Relaxed crystal structures

InOs2O6 (P42/mnm), relaxed in r2SCAN:
{"group": "P4_2/mnm", "cell": {"a": 4.634, "c": 9.582}, "sites": [["In", "2a", 0, 0, 0], ["Os", "4e", 0, 0, 0.3313], ["O", "4f", 0.3222, 0.3222, 0], ["O", "8j", 0.2983, 0.2983, 0.3223]]}

InOsTcO6 (P-421m), relaxed in r2SCAN:
{"group": "P-42_1m", "cell": {"a": 4.686, "c": 9.491}, "sites": [["In", "2c", 0, 0.5, 0.7478], ["Os", "2c", 0, 0.5, 0.0808], ["Tc", "2c", 0, 0.5, 0.4204], ["O", "4e", 0.3216, 0.8216, 0.7567], ["O", "4e", 0.2972, 0.7972, 0.0707], ["O", "4e", 0.3001, 0.8001, 0.4269]]}

MnInOsO6 (P-421m), relaxed in r2SCAN:
{"group": "P-42_1m", "cell": {"a": 4.617, "c": 9.229}, "sites": [["In", "2c", 0, 0.5, 0.7401], ["Os", "2c", 0, 0.5, 0.0867], ["Mn", "2c", 0, 0.5, 0.4256], ["O", "4e", 0.3226, 0.8226, 0.7462], ["O", "4e", 0.298, 0.798, 0.0718], ["O", "4e", 0.2934, 0.7934, 0.4332]]}
